Relaxed crystal structures

Sr4CaAl9 (R-3m), relaxed in r2SCAN:
{"group": "R-3m", "cell": {"a": 5.819, "c": 35.568}, "sites": [["Sr", "6c", 0, 0, 0.1837], ["Sr", "6c", 0, 0, 0.2843], ["Ca", "3a", 0, 0, 0], ["Al", "3b", 0, 0, 0.5], ["Al", "6c", 0, 0, 0.3755], ["Al", "18h", 0.1635, 0.8365, 0.1006]]}

Ca5Al (Pnma), relaxed in r2SCAN:
{"group": "Pnma", "cell": {"a": 8.326, "b": 16.14, "c": 6.846}, "sites": [["Ca", "4c", 0.1087, 0.25, 0.1217], ["Ca", "8d", 0.037, 0.6353, 0.3442], ["Ca", "8d", 0.1824, 0.5596, 0.8565], ["Al", "4c", 0.2586, 0.25, 0.5506]]}

Ca5Al9 (R-3m), relaxed in r2SCAN:
{"group": "R-3m", "cell": {"a": 5.631, "c": 34.425}, "sites": [["Ca", "3a", 0, 0, 0], ["Ca", "6c", 0, 0, 0.1835], ["Ca", "6c", 0, 0, 0.2829], ["Al", "3b", 0, 0, 0.5], ["Al", "6c", 0, 0, 0.3723], ["Al", "18h", 0.1632, 0.8368, 0.1004]]}

Ca5Al2 (R-3m), relaxed in r2SCAN:
{"group": "R-3m", "cell": {"a": 5.453, "c": 26.224}, "sites": [["Ca", "3a", 0, 0, 0], ["Ca", "6c", 0, 0, 0.1341], ["Ca", "6c", 0, 0, 0.3901], ["Al", "6c", 0, 0, 0.2587]]}

Ca5Au2 (C2/c), no spin, relaxed in r2SCAN:
{"group": "C2/c", "cell": {"a": 16.782, "b": 6.916, "c": 7.717, "beta": 97.73}, "sites": [["Ca", "8f", 0.0911, 0.1055, 0.421], ["Ca", "8f", 0.2178, 0.5798, 0.3163], ["Ca", "4e", 0, 0.5744, 0.25], ["Au", "8f", 0.1107, 0.2913, 0.0817]]}

Ca5Al2 (P21/m), relaxed in r2SCAN:
{"group": "P2_1/m", "cell": {"a": 9.328, "b": 5.394, "c": 9.554, "beta": 108.78}, "sites": [["Ca", "2e", 0.0017, 0.25, 0.189], ["Ca", "2e", 0.1281, 0.25, 0.6249], ["Ca", "2e", 0.3912, 0.25, 0.4253], ["Ca", "2e", 0.5942, 0.25, 0.1488], ["Ca", "2e", 0.7422, 0.25, 0.833], ["Al", "2e", 0.2281, 0.25, 0.9811], ["Al", "2e", 0.7637, 0.25, 0.5082]]}
